Relaxed structures from a DFT study of CH3CCH2 adsorbed on Co(0001)

They can include metastable forms and reference structures, such as a clean host or a free molecule. Learned potentials proposed many of the starting structures, and made any amorphous part.

A slab (C3Co64H5, net moment 102.7 μB), relaxed in rev-vdW-DF2 with the first 32 atoms held:
72
Lattice="9.913 0 0 -4.9565 8.5849 0 0 0 22.5" pbc="T T F"
Co 0 1.431 6
Co 2.478 1.431 6
Co 4.957 1.431 6
Co 7.435 1.431 6
Co -1.239 3.577 6
Co 1.239 3.577 6
Co 3.717 3.577 6
Co 6.196 3.577 6
Co -2.478 5.723 6
Co 0 5.723 6
Co 2.478 5.723 6
Co 4.957 5.723 6
Co -3.717 7.87 6
Co -1.239 7.87 6
Co 1.239 7.87 6
Co 3.717 7.87 6
Co 1.239 0.715 8.001
Co 3.717 0.715 8.001
Co 6.196 0.715 8.001
Co 8.674 0.715 8.001
Co 0 2.862 8.001
Co 2.478 2.862 8.001
Co 4.957 2.862 8.001
Co 7.435 2.862 8.001
Co -1.239 5.008 8.001
Co 1.239 5.008 8.001
Co 3.717 5.008 8.001
Co 6.196 5.008 8.001
Co -2.478 7.154 8.001
Co 0 7.154 8.001
Co 2.478 7.154 8.001
Co 4.957 7.154 8.001
Co 0.001 1.423 10.046
Co 2.485 1.427 10.036
Co 4.972 1.428 10.048
Co -1.238 3.567 10.034
Co 1.247 3.572 10.034
Co 3.729 3.567 10.043
Co 6.201 3.568 10.044
Co -2.471 5.718 10.037
Co 0.004 5.715 10.037
Co 2.486 5.712 10.035
Co 4.964 5.72 10.038
Co -3.709 7.866 10.034
Co -1.229 7.865 10.034
Co 1.248 7.862 10.021
Co 3.721 7.869 10.045
Co 7.437 1.427 10.052
Co 1.247 0.712 11.971
Co 3.721 0.704 11.969
Co 6.197 0.659 12.037
Co 8.672 0.721 12.017
Co 0.018 2.871 11.964
Co 2.482 2.854 11.976
Co 4.953 2.878 12.01
Co 7.444 2.892 12.044
Co -1.231 5.008 11.973
Co 1.242 5.003 11.979
Co 3.718 5.018 11.974
Co 6.207 5.026 11.981
Co 2.479 7.128 11.966
Co -2.47 7.153 11.974
Co 0.009 7.158 11.974
Co 4.965 7.153 11.969
C 7.062 1.571 13.508
C 6.299 2.771 13.735
H 5.156 2.67 13.778
H 8.867 0.471 14.182
H 6.587 3.454 14.55
C 8.009 1.064 14.57
H 7.459 0.385 15.245
H 8.422 1.9 15.161

A slab (C3Co64H5, net moment 102.6 μB), relaxed in rev-vdW-DF2 with the first 32 atoms held:
72
Lattice="9.913 0 0 -4.9565 8.5849 0 0 0 22.5" pbc="T T F"
Co 0 1.431 6
Co 2.478 1.431 6
Co 4.957 1.431 6
Co 7.435 1.431 6
Co -1.239 3.577 6
Co 1.239 3.577 6
Co 3.717 3.577 6
Co 6.196 3.577 6
Co -2.478 5.723 6
Co 0 5.723 6
Co 2.478 5.723 6
Co 4.957 5.723 6
Co -3.717 7.87 6
Co -1.239 7.87 6
Co 1.239 7.87 6
Co 3.717 7.87 6
Co 1.239 0.715 8.001
Co 3.717 0.715 8.001
Co 6.196 0.715 8.001
Co 8.674 0.715 8.001
Co 0 2.862 8.001
Co 2.478 2.862 8.001
Co 4.957 2.862 8.001
Co 7.435 2.862 8.001
Co -1.239 5.008 8.001
Co 1.239 5.008 8.001
Co 3.717 5.008 8.001
Co 6.196 5.008 8.001
Co -2.478 7.154 8.001
Co 0 7.154 8.001
Co 2.478 7.154 8.001
Co 4.957 7.154 8.001
Co 0.005 1.424 10.035
Co 2.485 1.423 10.03
Co 4.962 1.43 10.034
Co 7.44 1.427 10.038
Co -1.239 3.57 10.038
Co 1.245 3.569 10.034
Co 3.73 3.567 10.05
Co -2.468 5.715 10.021
Co 0.008 5.717 10.039
Co 2.489 5.71 10.05
Co 4.962 5.713 10.043
Co -3.71 7.861 10.032
Co -1.233 7.865 10.037
Co 1.243 7.863 10.041
Co 3.72 7.864 10.029
Co 6.202 3.579 10.063
Co 1.245 0.711 11.972
Co 3.716 0.714 11.97
Co 6.191 0.692 11.974
Co 8.687 0.699 11.969
Co 2.471 2.843 11.968
Co 7.455 2.831 12.01
Co 0.007 2.853 11.974
Co -1.242 5.011 11.966
Co 1.235 4.997 11.976
Co 3.723 4.999 12.005
Co 6.172 5.066 12.043
Co -2.481 7.144 11.974
Co -0.005 7.147 11.982
Co 2.482 7.151 11.974
Co 4.961 7.173 11.965
Co 4.966 2.844 12.055
C 5.391 4.136 13.538
C 6.163 2.933 13.722
H 7.311 3.057 13.759
H 3.633 5.248 14.28
H 5.898 2.231 14.528
C 4.487 4.638 14.637
H 4.082 3.798 15.228
H 5.07 5.293 15.309

A slab (C3Co64H5, net moment 103.1 μB), relaxed in rev-vdW-DF2 with the first 32 atoms held:
72
Lattice="9.913 0 0 -4.9565 8.5849 0 0 0 22.5" pbc="T T F"
Co 0 1.431 6
Co 2.478 1.431 6
Co 4.957 1.431 6
Co 7.435 1.431 6
Co -1.239 3.577 6
Co 1.239 3.577 6
Co 3.717 3.577 6
Co 6.196 3.577 6
Co -2.478 5.723 6
Co 0 5.723 6
Co 2.478 5.723 6
Co 4.957 5.723 6
Co -3.717 7.87 6
Co -1.239 7.87 6
Co 1.239 7.87 6
Co 3.717 7.87 6
Co 1.239 0.715 8.001
Co 3.717 0.715 8.001
Co 6.196 0.715 8.001
Co 8.674 0.715 8.001
Co 0 2.862 8.001
Co 2.478 2.862 8.001
Co 4.957 2.862 8.001
Co 7.435 2.862 8.001
Co -1.239 5.008 8.001
Co 1.239 5.008 8.001
Co 3.717 5.008 8.001
Co 6.196 5.008 8.001
Co -2.478 7.154 8.001
Co 0 7.154 8.001
Co 2.478 7.154 8.001
Co 4.957 7.154 8.001
Co 0.006 1.422 10.041
Co 2.482 1.417 10.044
Co 4.962 1.433 10.037
Co 7.437 1.433 10.039
Co -1.231 3.576 10.031
Co 1.246 3.568 10.03
Co 3.719 3.571 10.028
Co 6.202 3.585 10.036
Co 0.011 5.72 10.03
Co 2.483 5.721 10.027
Co 4.964 5.721 10.049
Co -1.236 7.865 10.045
Co 1.246 7.869 10.032
Co 3.72 7.872 10.02
Co -2.474 5.731 10.067
Co -3.711 7.86 10.055
Co 1.23 0.714 12.018
Co 3.754 0.731 11.994
Co 6.21 0.722 11.975
Co 8.654 0.723 11.969
Co 2.482 2.838 11.965
Co 0.008 2.851 11.967
Co 4.96 2.875 11.963
Co 7.437 2.879 11.971
Co -1.211 4.99 11.971
Co 1.246 4.995 11.962
Co 3.695 4.986 11.964
Co 6.202 5.046 12.04
Co 0.036 7.137 11.985
Co 2.475 7.144 11.962
Co 4.865 7.133 12.03
Co -2.399 7.147 12.134
H -1.117 7.866 13.012
C -3.801 7.86 13.397
C 6.115 6.462 13.482
H -3.795 8.493 14.3
H 6.139 4.616 14.665
C 6.095 5.707 14.794
H 5.168 5.944 15.342
H -2.954 6.011 15.408

A slab (C3Co64H5, net moment 103 μB), relaxed in rev-vdW-DF2 with the first 32 atoms held:
72
Lattice="9.913 0 0 -4.9565 8.5849 0 0 0 22.5" pbc="T T F"
Co 0 1.431 6
Co 2.478 1.431 6
Co 4.957 1.431 6
Co 7.435 1.431 6
Co -1.239 3.577 6
Co 1.239 3.577 6
Co 3.717 3.577 6
Co 6.196 3.577 6
Co -2.478 5.723 6
Co 0 5.723 6
Co 2.478 5.723 6
Co 4.957 5.723 6
Co -3.717 7.87 6
Co -1.239 7.87 6
Co 1.239 7.87 6
Co 3.717 7.87 6
Co 1.239 0.715 8.001
Co 3.717 0.715 8.001
Co 6.196 0.715 8.001
Co 8.674 0.715 8.001
Co 0 2.862 8.001
Co 2.478 2.862 8.001
Co 4.957 2.862 8.001
Co 7.435 2.862 8.001
Co -1.239 5.008 8.001
Co 1.239 5.008 8.001
Co 3.717 5.008 8.001
Co 6.196 5.008 8.001
Co -2.478 7.154 8.001
Co 0 7.154 8.001
Co 2.478 7.154 8.001
Co 4.957 7.154 8.001
Co 2.488 1.429 10.031
Co 4.965 1.432 10.033
Co 7.446 1.432 10.043
Co 1.245 3.572 10.034
Co 3.725 3.576 10.039
Co 6.202 3.581 10.023
Co -2.467 5.716 10.04
Co 0.005 5.718 10.04
Co 2.487 5.722 10.041
Co 4.963 5.725 10.04
Co -3.707 7.868 10.035
Co -1.23 7.867 10.036
Co 1.247 7.865 10.029
Co 3.728 7.877 10.05
Co 0.008 1.437 10.051
Co -1.238 3.572 10.063
Co 1.262 0.712 11.97
Co 3.722 0.716 11.973
Co 6.181 0.704 11.964
Co 8.683 0.722 12.008
Co 7.403 2.806 12.043
Co 2.487 2.853 11.972
Co 4.971 2.859 11.976
Co -1.22 5.036 12.012
Co 1.267 5.008 11.975
Co 3.729 5.002 11.983
Co 6.197 4.997 11.968
Co -2.472 7.157 11.974
Co 0.012 7.165 11.97
Co 2.483 7.154 11.973
Co 4.972 7.151 11.977
Co 0.016 2.875 12.054
C -1.314 2.59 13.541
C -0.657 3.86 13.721
H -1.335 4.795 13.762
H 8.509 0.517 14.296
H 0.086 3.981 14.525
C 8.616 1.563 14.647
H -0.364 1.631 15.234
H 7.761 1.747 15.322
